Relaxed crystal structures

V2AlN (P63/mmc), relaxed in r2SCAN:
{"group": "P6_3/mmc", "cell": {"a": 2.85, "c": 13.263}, "sites": [["V", "4f", "1/3", "2/3", 0.5863], ["Al", "2c", "1/3", "2/3", 0.25], ["N", "2a", 0, 0, 0]]}
